Relaxed structures from a DFT study of the recoil ejection of Br from the surface of Si(111), with one H on each top Si atom, then modified (H replaced by Br: 0.9 per nm²)

They can include metastable forms, forms that only their symmetry keeps from distorting, and reference structures, such as a clean host or a free molecule. Many lattices were held, and may come from another functional. Learned potentials proposed many of the starting structures, and made any amorphous part.

A slab (1 Br, 17 H and 54 Si atoms), relaxed in r2SCAN with the first 27 atoms held:
72
Lattice="11.531 0 0 -5.7655 9.9861 0 0 0 24.7" pbc="T T F"
H 1.922 1.11 2
H 5.765 1.11 2
H 9.609 1.11 2
H 0 4.438 2
H 3.844 4.438 2
H 7.687 4.438 2
H -1.922 7.767 2
H 1.922 7.767 2
H 5.766 7.767 2
Si 1.922 1.11 3.496
Si 5.765 1.11 3.496
Si 9.609 1.11 3.496
Si 0 4.438 3.496
Si 3.844 4.438 3.496
Si 7.687 4.438 3.496
Si -1.922 7.767 3.496
Si 1.922 7.767 3.496
Si 5.766 7.767 3.496
Si 0 0 4.28
Si 3.844 0 4.28
Si 7.687 0 4.28
Si -1.922 3.329 4.28
Si 1.922 3.329 4.28
Si 5.766 3.329 4.28
Si -3.844 6.657 4.28
Si 0 6.657 4.28
Si 3.844 6.657 4.28
Si -0.001 0.001 6.63
Si 3.843 0.002 6.63
Si -1.921 3.329 6.629
Si 1.921 3.33 6.63
Si 5.763 3.329 6.629
Si -3.844 6.66 6.629
Si 0.002 6.66 6.628
Si 3.84 6.66 6.628
Si 1.921 9.985 6.628
Si 0 2.22 7.418
Si 3.843 2.22 7.418
Si 7.687 2.219 7.409
Si -1.921 5.55 7.409
Si 1.921 5.548 7.418
Si 5.764 5.55 7.409
Si -3.844 8.878 7.418
Si -0.001 8.878 7.418
Si 3.844 8.878 7.418
Si -0.001 2.221 9.77
Si 3.843 2.221 9.77
Si 7.686 2.208 9.762
Si 1.921 5.55 9.769
Si -1.911 5.557 9.762
Si 5.753 5.557 9.762
Si -3.845 8.878 9.77
Si -0.001 8.879 9.769
Si 3.843 8.879 9.769
Si 1.921 1.111 10.532
Si 5.762 1.111 10.537
Si 9.611 1.111 10.537
Si 0.001 4.439 10.537
Si 3.841 4.439 10.537
Si 7.686 4.44 10.476
Si -1.923 7.772 10.537
Si 1.921 7.769 10.531
Si 5.765 7.771 10.537
H 1.921 1.111 12.027
H 5.767 1.107 12.031
H 9.606 1.108 12.031
H 0.002 4.445 12.031
H 3.84 4.445 12.031
H -1.918 7.769 12.031
H 1.921 7.769 12.027
H 5.76 7.769 12.031
Br 7.686 4.441 12.733
